Relaxed surfaces of CsZr7Y14Ni14Si14Cl14 (P-3)

Miller indices refer to the conventional cell with roughly a = 10.4 Å, c = 15.8 Å. A slab's termination, or an adsorbate's site, needn't be the most stable one. Unless it was free, the lattice is the bulk crystal's, which may come from another functional.

A (3-1-22) slab (56 Cl, 4 Cs, 56 Ni, 56 Si, 56 Y and 28 Zr atoms), relaxed in r2SCAN+rVV10:
256
Lattice="18.9166 0 0 -7.3944 25.1019 0 0 0 29.2773" pbc="T T F"
Si 16.675 0.809 8.207
Si -0.562 4.602 8.159
Si 1.214 8.351 8.208
Si 3.066 12.011 8.24
Si 7.703 22.118 8.237
Si 4.691 15.336 8.336
Si 6.235 18.715 8.339
Y 0.433 1.916 8.584
Y 2.122 5.6 8.586
Y 3.932 9.19 8.583
Y 5.822 12.634 8.596
Y 7.458 16.113 8.598
Y 9.029 19.621 8.587
Y 10.418 23.299 8.582
Cl 3.037 2.955 8.712
Cl 4.772 6.527 8.781
Cl 6.677 9.949 8.836
Cl 11.608 20.737 8.835
Cl -5.94 24.409 8.778
Cl 8.591 13.436 8.909
Cl 10.133 17.01 8.862
Ni 16.288 5.551 9.195
Ni 14.654 1.634 9.253
Ni -0.732 9.341 9.253
Ni 1.069 13.024 9.361
Ni 2.699 16.267 9.416
Ni 4.239 19.613 9.424
Ni 5.64 22.985 9.357
Zr 16.604 3.147 9.567
Zr -0.6 6.876 9.569
Zr 1.327 10.58 9.764
Zr 7.669 24.365 9.76
Cs 11.763 11.857 10.219
Zr 3.188 13.946 10.216
Zr 6.319 20.767 10.216
Zr 4.775 17.342 10.291
Ni 3.898 11.315 10.386
Ni 5.736 14.776 10.398
Ni 7.342 18.294 10.397
Ni 8.775 21.939 10.386
Ni 17.235 0.73 10.605
Ni -0.106 4.392 10.602
Ni 1.639 7.976 10.607
Cl -2.505 14.099 10.801
Cl 13.136 7.013 10.941
Cl 14.769 10.582 10.897
Cl -0.865 17.736 10.918
Cl 0.813 21.364 10.882
Cl 2.462 25.011 10.885
Cl 11.461 3.394 10.959
Y 12.399 0.842 11.195
Y 13.97 4.443 11.211
Y 15.63 8.008 11.216
Y -1.618 11.596 11.24
Y -0.087 15.193 11.273
Y 1.552 18.824 11.284
Y 3.238 22.431 11.303
Si -0.035 2.192 11.375
Si 16.727 5.342 11.449
Si 1.608 5.771 11.377
Si 3.32 9.367 11.449
Si 5.352 12.793 11.439
Si 8.608 19.866 11.434
Si 9.883 23.647 11.449
Si 15.1 1.706 11.501
Y 2.767 3.066 11.514
Si -0.495 8.964 11.5
Si 7.042 16.31 11.463
Y 4.416 6.605 11.581
Y -6.221 24.619 11.578
Y 6.241 10.078 11.717
Si 1.046 12.615 11.68
Y 11.253 20.953 11.723
Si 5.934 23.259 11.676
Y 8.078 13.638 11.799
Si 2.611 16.202 11.773
Y 9.788 17.243 11.774
Si 4.227 19.732 11.785
Cl 3.848 0.462 11.869
Cl 5.512 3.952 11.89
Cl 7.121 7.436 12.005
Cl -5.113 22.034 12.019
Cl 8.986 10.987 12.119
Cl 10.733 14.565 12.173
Cl 12.315 18.34 12.188
Ni 16.75 3.165 12.276
Ni -0.523 6.752 12.273
Ni 1.107 10.381 12.421
Ni 7.671 24.667 12.416
Ni 2.323 14.169 12.724
Ni 5.591 21.274 12.72
Cs 8.679 2.554 12.827
Ni 3.918 17.738 12.773
Zr 5.015 15.132 13.145
Zr 6.61 18.608 13.142
Zr 8.189 22.083 13.148
Zr 3.402 11.665 13.152
Zr 17.373 0.712 13.283
Zr 0.114 4.289 13.289
Zr 1.744 7.883 13.283
Ni 0.996 1.735 13.399
Ni 2.632 5.281 13.396
Ni 4.239 8.873 13.486
Ni 6.036 12.418 13.536
Ni 9.32 19.605 13.538
Ni 10.847 23.278 13.492
Ni 7.72 15.992 13.554
Cl 11.723 1.127 13.912
Cl 13.405 4.669 13.89
Cl 15.074 8.311 13.899
Cl -2.241 11.887 13.929
Cl 2.586 22.726 14.049
Cl -0.729 15.536 14.1
Cl 0.867 19.106 14.121
Y 15.951 5.703 14.212
Y 14.316 2.062 14.267
Y -1.275 9.324 14.254
Si 2.392 3.238 14.415
Si 3.994 6.78 14.442
Y 0.295 12.904 14.439
Y 5.224 23.629 14.433
Si -6.631 24.829 14.444
Si 5.6 10.388 14.521
Y 1.89 16.506 14.539
Si 10.585 21.258 14.527
Si 7.317 14 14.563
Si 8.969 17.595 14.551
Y 3.489 20.108 14.572
Y 3.52 0.554 14.706
Si 16.956 3.067 14.726
Y 5.118 4.155 14.738
Si -0.309 6.661 14.714
Y 6.713 7.758 14.839
Si 1.408 10.273 14.756
Si 3.014 13.882 14.835
Si 6.245 20.935 14.833
Y -5.61 22.134 14.844
Si 7.946 24.506 14.751
Si 4.616 17.424 14.862
Y 8.283 11.337 15.023
Y 11.609 18.6 15.01
Y 9.974 14.958 15.065
Cl 6.142 1.556 15.156
Cl 7.737 5.125 15.177
Cl -2.972 23.037 15.228
Cl 9.249 8.774 15.349
Cl 10.851 12.351 15.379
Cl 12.52 15.993 15.387
Cl -4.715 19.535 15.365
Ni 16.605 1.056 15.739
Ni -0.711 4.67 15.723
Ni 0.972 8.243 15.742
Ni 2.769 11.789 15.792
Ni 7.684 22.485 15.786
Ni 4.376 15.381 15.881
Ni 6.012 18.927 15.879
Zr 5.265 12.779 15.994
Zr 6.894 16.373 15.988
Zr 8.552 19.95 15.994
Zr 0.398 2.053 16.135
Zr 1.993 5.529 16.133
Zr 3.606 8.996 16.125
Zr 10.342 23.68 16.13
Ni 3.09 2.923 16.504
Cs -1.671 18.107 16.45
Ni 4.685 6.493 16.553
Ni -5.977 24.49 16.557
Ni 5.902 10.281 16.856
Ni 10.859 21.097 16.861
Ni 7.531 13.909 17.004
Ni 9.175 17.497 17.002
Cl 13.61 2.321 17.089
Cl 15.192 6.097 17.105
Cl -1.978 9.674 17.158
Cl -0.113 13.226 17.272
Cl 4.727 23.729 17.258
Cl 1.496 16.71 17.388
Cl 3.161 20.199 17.409
Si 2.781 0.93 17.492
Y 16.137 3.418 17.504
Si 4.397 4.46 17.505
Y -1.069 7.024 17.478
Si 5.963 8.046 17.597
Y 0.767 10.583 17.561
Si -6.32 22.504 17.602
Y 7.278 24.811 17.555
Y 2.592 14.056 17.697
Y 5.835 21.144 17.699
Si 17.317 0.795 17.843
Si -0.033 4.352 17.814
Si 1.657 7.869 17.838
Si 3.689 11.295 17.828
Si 7.503 11.697 17.777
Si 9.198 15.32 17.828
Y 4.241 17.595 17.763
Si 10.825 18.956 17.776
Si 8.648 22.116 17.828
Si 5.4 14.891 17.901
Si 7.043 18.47 17.902
Y 5.456 1.837 17.993
Y 7.096 5.468 18.005
Y 8.626 9.065 18.037
Y -3.624 23.332 17.975
Y 10.295 12.654 18.061
Y 11.955 16.219 18.066
Y -5.391 19.82 18.083
Cl 12.789 13.649 18.337
Cl -4.453 17.268 18.318
Cl 7.873 2.925 18.359
Cl 11.156 10.079 18.38
Cl -2.848 20.752 18.393
Cl -1.199 24.4 18.395
Cl 9.514 6.562 18.476
Ni 5.369 12.685 18.67
Ni 7.114 16.27 18.675
Ni 8.69 19.932 18.672
Ni -0.334 2.368 18.88
Ni 1.272 5.885 18.88
Ni 3.11 9.346 18.891
Ni 9.756 23.824 18.891
Zr 2.234 3.32 18.987
Zr 3.82 6.716 19.062
Cs 14.162 8.804 19.058
Zr -6.705 24.996 19.061
Zr 5.682 10.082 19.514
Zr 10.861 21.398 19.518
Zr 7.608 13.786 19.709
Zr 9.321 17.514 19.71
Ni 2.77 1.048 19.853
Ni 4.309 4.394 19.861
Ni 5.939 7.637 19.916
Ni -6.026 22.778 19.92
Ni 7.741 11.321 20.024
Ni 11.271 19.028 20.024
Ni 9.637 15.11 20.083
Cl 15.792 3.651 20.416
Cl -1.582 7.225 20.368
Cl 0.331 10.712 20.442
Cl 6.923 25.026 20.443
Cl 2.236 14.135 20.496
Cl 5.554 21.355 20.499
Cl 3.971 17.707 20.565
Y 16.896 1.041 20.69
Y -0.45 4.548 20.68
Y 1.187 8.027 20.682
Y 3.076 11.471 20.694
Y 4.886 15.061 20.692
Y 6.575 18.746 20.693
Y 8.113 22.465 20.695
Si 0.773 1.947 20.939
Si 2.317 5.326 20.941
Si 3.942 8.65 21.037
Si 10.827 23.646 21.04
Si 5.795 12.31 21.069
Si 7.57 16.06 21.119
Si 9.25 19.852 21.071

A (21-31) slab (56 Cl, 4 Cs, 56 Ni, 56 Si, 56 Y and 28 Zr atoms), relaxed in r2SCAN+rVV10 with the first 138 atoms held:
256
Lattice="18.9166 0 0 4.5139 23.5675 0 0 0 32.1154" pbc="T T F"
Zr 6.578 4.02 12.483
Si 3.893 5.033 12.531
Cl 8.054 11.858 12.49
Y 13.243 0.167 12.676
Ni 16.361 15.938 12.655
Ni 10.367 1.045 12.788
Y 13.48 16.818 12.753
Si 3.923 11.977 12.902
Cl 18.667 5.124 12.956
Zr 20.145 12.974 12.972
Si 17.45 13.962 13.009
Cl 21.63 20.836 12.985
Ni 6.506 1.335 13.132
Y 3.667 2.241 13.222
Y 7.895 9.127 13.173
Ni 5.011 9.999 13.263
Cl 11.761 6.209 13.415
Cl 13.311 14.086 13.436
Si 17.471 20.921 13.38
Zr 14.787 21.93 13.43
Si 12.096 22.922 13.488
Ni 20.063 10.28 13.618
Y 21.468 18.065 13.642
Y 17.186 11.155 13.724
Ni 18.57 18.947 13.743
Si 7.61 6.309 13.873
Zr 4.928 7.319 13.918
Cl 6.416 15.149 13.927
Cl 7.94 23.052 13.906
Si 2.239 8.305 13.966
Y 11.607 3.444 14.116
Ni 14.724 19.237 14.088
Cs 0 0 14.153
Ni 8.706 4.33 14.217
Y 11.823 20.123 14.19
Si 21.191 15.263 14.339
Cl 15.49 0.516 14.399
Cl 17.014 8.418 14.379
Zr 18.502 16.249 14.387
Si 15.821 17.259 14.433
Ni 4.861 4.621 14.563
Y 6.245 12.412 14.581
Y 1.963 5.503 14.663
Ni 3.367 13.288 14.687
Si 11.335 0.645 14.817
Zr 8.643 1.637 14.875
Si 5.959 2.646 14.926
Cl 10.119 9.481 14.869
Cl 11.669 17.359 14.89
Ni 18.419 13.569 15.043
Y 15.536 14.441 15.132
Y 19.764 21.327 15.084
Ni 16.925 22.233 15.173
Cl 1.801 2.732 15.32
Si 5.981 9.605 15.296
Zr 3.286 10.594 15.333
Cl 4.764 18.443 15.349
Si 19.507 11.59 15.404
Ni 13.064 22.523 15.518
Y 9.951 6.75 15.552
Y 10.187 23.4 15.629
Ni 7.069 7.629 15.65
Cl 13.815 3.819 15.83
Cl 15.377 11.709 15.815
Si 19.538 18.535 15.775
Zr 16.853 19.548 15.823
Si 14.168 20.56 15.87
Ni 3.205 7.898 15.995
Y 4.602 15.695 16.016
Y 19.241 8.778 16.093
Ni 20.642 16.573 16.127
Si 9.684 3.938 16.241
Zr 6.989 4.934 16.312
Si 4.294 5.922 16.349
Cl 8.474 12.796 16.325
Cl 10.025 20.652 16.296
Y 13.656 1.087 16.513
Ni 16.781 16.863 16.472
Ni 10.772 1.959 16.602
Y 13.942 17.769 16.562
Si 4.316 12.881 16.719
Cl 19.072 6.047 16.776
Zr 20.549 13.89 16.77
Si 17.857 14.883 16.828
Cl 22.036 21.737 16.755
Ni 6.908 2.24 16.958
Y 8.312 10.025 16.982
Y 4.03 3.116 17.064
Ni 5.414 10.907 17.082
Cl 13.701 15.012 17.246
Si 17.885 21.837 17.213
Si 8 0.265 17.306
Cl 12.177 7.109 17.266
Zr 15.203 22.847 17.258
Ni 20.485 11.198 17.428
Y 17.584 12.084 17.529
Cs 10.275 15.528 17.492
Y 21.882 18.972 17.455
Ni 18.981 19.858 17.557
Cl 3.859 0.379 17.719
Si 8.036 7.223 17.679
Zr 5.347 8.209 17.727
Cl 6.849 16.043 17.739
Si 2.665 9.219 17.772
Y 12.006 4.372 17.921
Ni 15.136 20.149 17.902
Ni 9.128 5.248 18.027
Y 12.238 21.031 18.003
Cl 15.88 1.441 18.209
Cl 17.431 9.319 18.23
Si 21.61 16.173 18.157
Zr 18.918 17.165 18.215
Si 16.234 18.174 18.266
Ni 5.264 5.529 18.383
Y 6.608 13.287 18.423
Y 2.38 6.401 18.472
Ni 3.769 14.193 18.513
Si 11.742 1.566 18.636
Zr 9.047 2.554 18.673
Si 6.352 3.55 18.744
Cl 10.525 10.404 18.689
Cl 12.076 18.259 18.66
Ni 18.825 14.483 18.857
Y 20.226 22.278 18.892
Y 15.948 15.36 18.969
Ni 17.344 23.157 18.99
Si 6.382 10.495 19.115
Cl 2.221 3.669 19.155
Zr 3.697 11.508 19.162
Si 19.929 12.521 19.21
Cl 5.173 19.346 19.169
Ni 13.48 23.426 19.335
Y 6.085 0.738 19.432
Y 10.363 7.655 19.356
Ni 7.486 8.533 19.467
Cl 15.786 12.612 19.635
Si 19.959 19.465 19.581
Zr 17.264 20.462 19.652
Cl 12.791 1.78 8.231
Cl 7.497 10.723 8.745
Y 17.236 22.803 9.045
Cl 21.102 19.616 9.205
Ni 13.962 23.387 9.179
Si 16.837 19.924 9.444
Y 7.344 8.182 9.516
Si 11.879 22.054 9.501
Ni 4.112 8.805 9.658
Zr 14.364 21.043 9.696
Cl 11.403 5.204 9.814
Si 6.925 5.302 9.896
Si 1.975 7.444 9.999
Y 20.895 17.084 9.997
Ni 17.452 17.802 10.139
Zr 4.468 6.453 10.2
Cl 5.899 14.064 10.168
Ni 14.977 18.577 10.221
Y 11.135 2.498 10.265
Si 20.496 14.225 10.388
Ni 7.698 3.187 10.493
Si 15.495 16.349 10.494
Y 11.532 19.332 10.492
Cl 19.519 23.078 10.508
Ni 4.964 3.952 10.648
Zr 18.024 15.339 10.599
Y 5.818 11.467 10.762
Si 5.668 1.794 10.962
Y 1.657 4.708 10.984
Cl 9.704 8.481 10.952
Ni 21.215 12.103 10.988
Si 15.412 23.321 11.017
Zr 8.19 0.652 11.15
Cs 13.213 8.129 11.082
Ni 18.517 12.883 11.138
Cl 11.319 16.741 11.072
Y 19.28 20.304 11.106
Cl 4.266 17.439 11.446
Ni 16.488 21.311 11.355
Si 5.551 8.707 11.511
Si 19.213 10.721 11.465
Y 15.215 13.648 11.481
Cl 1.39 2.071 11.633
Y 9.392 5.695 11.602
Zr 2.85 9.602 11.646
Ni 12.624 21.586 11.725
Y 9.921 22.592 11.726
Ni 6.674 6.716 11.814
Cl 13.355 2.883 11.971
Cl 14.936 10.987 12.001
Si 19.032 17.584 11.964
Si 13.79 19.626 12.046
Y 4.11 14.682 12.081
Ni 2.734 6.97 12.206
Zr 16.436 18.683 12.219
Y 18.968 7.942 12.257
Ni 20.228 15.64 12.281
Cl 9.587 19.858 12.332
Si 9.238 2.984 12.391
Si 14.604 21.485 19.738
Ni 3.63 8.849 19.839
Cl 14.298 4.677 19.88
Zr 7.401 5.789 19.887
Y 4.877 16.538 19.896
Ni 21.11 17.515 19.909
Y 19.808 9.831 20.042
Cl 8.896 13.485 19.995
Si 10.04 4.847 20.072
Si 4.812 6.9 20.158
Cl 10.515 21.602 20.155
Ni 17.164 17.759 20.317
Y 13.934 1.881 20.387
Ni 11.224 2.898 20.401
Zr 20.984 14.9 20.49
Y 14.416 18.761 20.538
Y 8.617 10.855 20.635
Si 18.283 15.765 20.616
Cl 22.393 22.381 20.565
Cl 19.514 7.076 20.692
Cs 15.911 7.752 20.703
Si 4.602 13.753 20.677
Ni 7.353 3.174 20.758
Zr 11.139 0.253 20.962
Y 4.525 4.174 20.996
Ni 5.342 11.601 20.979
Si 8.432 1.165 21.097
Cl 12.55 7.739 21.132
Ni 2.587 12.377 21.133
Y 22.199 19.786 21.141
Cl 14.195 15.986 21.156
Si 18.184 22.691 21.153
Y 18.053 13.021 21.354
Zr 5.824 9.149 21.535
Ni 18.863 20.525 21.487
Cl 4.325 1.41 21.608
Si 8.357 8.13 21.621
Ni 16.169 21.297 21.641
Y 12.247 5.096 21.673
Si 3.346 10.265 21.749
Ni 8.868 5.897 21.897
Cl 17.856 10.35 21.892
Zr 19.379 18.013 21.898
Y 12.708 21.985 21.879
Ni 6.399 6.69 21.97
Y 2.958 7.42 22.123
Si 21.867 17.048 22.126
Si 16.929 19.169 22.226
Zr 9.46 3.428 22.434
Cl 12.585 19.367 22.415
Ni 19.714 15.655 22.481
Si 11.951 2.399 22.63
Y 16.488 16.269 22.613
Si 6.994 4.565 22.662
Ni 9.884 1.082 22.935
Cl 2.719 4.894 22.913
Y 6.589 1.689 23.062
Cl 16.394 13.72 23.392
Cl 11.065 22.735 23.909

A (3-2-12) slab (56 Cl, 4 Cs, 56 Ni, 56 Si, 56 Y and 28 Zr atoms), relaxed in r2SCAN+rVV10 with the first 146 atoms held:
256
Lattice="18.9166 0 0 7.3944 25.1019 0 0 0 32.0304" pbc="T T F"
Ni 16.936 24.514 12.54
Si 4.719 1.232 12.572
Y 18.42 7.827 12.582
Y 9.489 4.356 12.7
Zr 4.515 6.116 12.661
Cl 13.295 14.507 12.659
Cl 22.037 22.828 12.651
Si 4.338 10.985 12.75
Ni 18.419 12.796 12.776
Ni 5.011 8.812 12.983
Si 19.093 10.623 13.009
Cl 10.135 7.102 13.1
Zr 18.915 15.492 13.099
Y 13.942 17.253 13.06
Cl 8.788 23.883 13.108
Y 5.01 13.782 13.178
Si 18.711 20.377 13.187
Ni 13.889 22.196 13.22
Ni 19.392 18.206 13.428
Y 1.966 1.515 13.493
Cl 5.595 16.517 13.536
Si 14.581 20.038 13.459
Cl 15.769 8.157 13.583
Y 19.408 23.175 13.613
Zr 14.386 24.89 13.559
Si 6.783 4.671 13.65
Ni 1.972 6.482 13.668
Ni 7.473 2.5 13.874
Si 2.65 4.313 13.897
Y 16.351 10.932 13.93
Cl 12.584 0.822 13.987
Zr 21.386 9.194 13.989
Cl 11.263 17.555 13.986
Y 7.478 7.471 14.08
Si 21.191 14.069 14.097
Ni 16.369 15.888 14.123
Ni 21.875 11.902 14.323
Si 17.035 13.717 14.346
Cs 13.156 6.039 14.447
Cl 8.054 10.209 14.434
Zr 16.853 18.59 14.447
Y 11.829 20.324 14.375
Cl 18.257 1.868 14.461
Y 21.876 16.855 14.52
Si 16.67 23.462 14.549
Ni 4.436 0.175 14.572
Y 18.833 4.606 14.815
Ni 17.336 21.291 14.772
Si 12.514 23.11 14.798
Zr 4.925 2.883 14.906
Cl 13.727 11.255 14.908
Cl 22.442 19.624 14.909
Y 9.96 1.145 14.965
Si 4.745 7.764 14.998
Ni 18.839 9.577 15.021
Ni 5.422 5.596 15.227
Si 19.528 7.407 15.244
Cl 10.542 3.92 15.312
Zr 19.319 12.29 15.336
Y 14.298 14.004 15.282
Y 5.429 10.562 15.402
Si 19.125 17.141 15.436
Cl 9.194 20.662 15.359
Ni 14.313 18.973 15.466
Ni 19.817 14.983 15.675
Si 14.994 16.802 15.708
Y 9.778 23.398 15.717
Cl 16.176 4.975 15.794
Cl 6.001 13.296 15.787
Y 19.764 19.926 15.835
Zr 14.79 21.687 15.796
Si 7.218 1.454 15.886
Ni 2.383 3.265 15.912
Si 3.057 1.092 16.145
Ni 15.286 24.383 16.119
Zr 2.879 5.961 16.234
Y 16.822 7.722 16.195
Cl 11.669 14.351 16.244
Cl 20.41 22.673 16.236
Y 7.891 4.25 16.313
Si 21.592 10.846 16.323
Ni 16.769 12.665 16.355
Ni 3.356 8.674 16.564
Si 17.461 10.507 16.594
Y 12.241 17.085 16.629
Cl 8.475 6.986 16.672
Y 22.288 13.643 16.748
Zr 17.267 15.358 16.695
Cl 7.128 23.727 16.718
Si 17.058 20.241 16.786
Ni 12.247 22.052 16.803
Ni 17.747 18.07 17.01
Si 12.925 19.883 17.032
Y 19.232 1.4 17.066
Cl 14.144 8.023 17.122
Cl 22.859 16.392 17.123
Zr 12.744 24.765 17.125
Si 5.155 4.537 17.233
Y 17.753 23.042 17.215
Ni 19.25 6.357 17.259
Ni 5.839 2.37 17.459
Si 19.916 4.186 17.482
Y 14.71 10.792 17.511
Cl 10.935 0.678 17.569
Zr 19.733 9.058 17.583
Cl 9.615 17.438 17.596
Cs 23.431 21.609 17.583
Y 5.84 7.324 17.655
Si 19.551 13.93 17.684
Ni 14.711 15.746 17.707
Ni 20.217 11.759 17.907
Si 15.395 13.579 17.933
Cl 16.607 1.723 18.043
Cl 6.406 10.092 18.044
Zr 15.2 18.453 18.041
Y 10.192 20.176 17.951
Y 20.235 16.716 18.1
Si 15.02 23.335 18.134
Ni 2.802 0.046 18.156
Y 17.178 4.473 18.418
Cl 20.817 19.49 18.448
Ni 15.697 21.166 18.363
Si 10.886 22.977 18.38
Y 8.309 1.031 18.537
Zr 3.283 2.758 18.471
Cl 12.075 11.13 18.494
Si 3.089 7.609 18.572
Ni 17.194 9.442 18.602
Ni 3.781 5.451 18.811
Si 17.875 7.27 18.843
Cl 8.881 3.765 18.922
Zr 17.671 12.155 18.932
Y 12.659 13.866 18.853
Cl 7.534 20.545 18.93
Y 3.728 10.394 18.971
Si 17.493 17.024 19.021
Ni 12.658 18.835 19.047
Ni 18.167 14.851 19.254
Si 13.332 16.662 19.28
Y 8.181 23.292 19.331
Cl 14.549 4.82 19.379
Cl 4.374 13.141 19.371
Y 18.166 19.82 19.449
Zr 13.154 21.531 19.37
Si 5.556 1.314 19.458
Ni 19.65 3.133 19.491
Cl 12.76 21.278 8.192
Cl 19.682 5.584 8.636
Y 13.231 23.843 8.748
Si 6.715 1.48 8.977
Cl 15.045 14.954 9.147
Y 20.21 8.134 9.181
Si 21.086 10.892 9.422
Cl 10.616 24.181 9.402
Y 15.671 17.502 9.659
Si 16.534 20.258 9.846
Y 3.853 1.782 9.92
Cl 17.587 8.485 9.867
Zr 8.728 0.005 10.006
Ni 16.298 22.543 10.082
Ni 8.624 2.421 10.187
Si 4.592 4.564 10.272
Ni 4.248 6.829 10.348
Zr 4.166 9.387 10.433
Y 18.23 11.184 10.38
Cl 12.988 17.784 10.398
Ni 4.09 11.816 10.615
Si 18.97 13.961 10.73
Y 13.683 20.582 10.662
Cl 1.179 2.098 10.757
Ni 18.652 16.25 10.808
Si 18.305 23.652 10.811
Zr 18.572 18.807 10.877
Ni 6.134 0.342 10.998
Ni 18.415 21.364 11.033
Y 1.743 4.847 11.075
Si 6.323 7.904 11.216
Cl 15.545 11.507 11.215
Si 14.318 23.304 11.237
Zr 6.51 2.962 11.403
Ni 6.537 5.606 11.385
Ni 20.509 9.744 11.436
Y 16.144 14.242 11.546
Y 11.47 1.3 11.559
Cs 10.067 15.53 11.558
Si 2.35 7.594 11.676
Si 20.73 17.348 11.678
Cl 10.989 20.8 11.712
Cl 12.063 3.932 11.821
Zr 20.908 12.367 11.849
Ni 20.932 15.034 11.826
Ni 15.99 19.146 11.876
Y 6.928 10.633 11.987
Cl 7.549 13.285 12.105
Si 16.762 16.996 12.13
Y 11.47 23.537 12.113
Cl 17.959 5.114 12.174
Si 8.86 1.603 12.34
Ni 3.993 3.401 12.266
Y 21.318 20.178 12.409
Zr 16.382 21.795 12.43
Zr 20.204 5.853 19.6
Y 15.268 7.47 19.622
Si 1.415 0.942 19.691
Ni 13.677 24.246 19.764
Y 6.199 4.111 19.917
Si 19.824 10.651 19.9
Cl 10.12 14.362 19.925
Cl 18.627 22.534 19.857
Y 10.741 17.014 20.043
Ni 20.596 8.502 20.154
Ni 15.654 12.614 20.205
Zr 15.678 15.28 20.181
Cl 24.523 23.716 20.21
Cl 6.681 6.848 20.318
Si 15.856 10.3 20.352
Si 15.319 20.054 20.355
Y 17.722 1.246 20.471
Cs 7.603 12.118 20.472
Y 20.442 13.406 20.485
Ni 16.077 17.903 20.595
Ni 11.132 22.041 20.646
Zr 11.159 24.685 20.628
Si 3.351 4.344 20.793
Cl 21.041 16.14 20.816
Si 11.346 19.744 20.814
Ni 4.141 2.204 21.032
Ni 18.171 6.284 20.998
Y 15.926 22.801 20.956
Si 18.281 3.995 21.219
Zr 18.014 8.841 21.153
Ni 17.935 11.397 21.223
Cl 9.096 0.447 21.274
Si 17.616 13.686 21.3
Y 3.987 7.065 21.369
Ni 13.579 15.831 21.416
Cl 4.681 9.864 21.632
Zr 13.503 18.261 21.598
Y 18.356 16.464 21.651
Ni 13.421 20.819 21.683
Ni 1.651 0.125 21.843
Si 13.077 23.083 21.759
Ni 20.288 5.104 21.948
Zr 1.547 2.541 22.024
Y 6.422 0.764 22.11
Si 20.052 7.389 22.185
Cl 18.999 19.162 22.163
Y 20.915 10.145 22.371
Cl 7.054 3.467 22.628
Si 15.5 16.756 22.608
Y 16.376 19.513 22.849
Cl 21.541 12.694 22.884
Si 3.56 1.065 23.053
Y 4.438 3.804 23.283
Cl 16.904 22.064 23.394
Cl 4.909 6.37 23.838
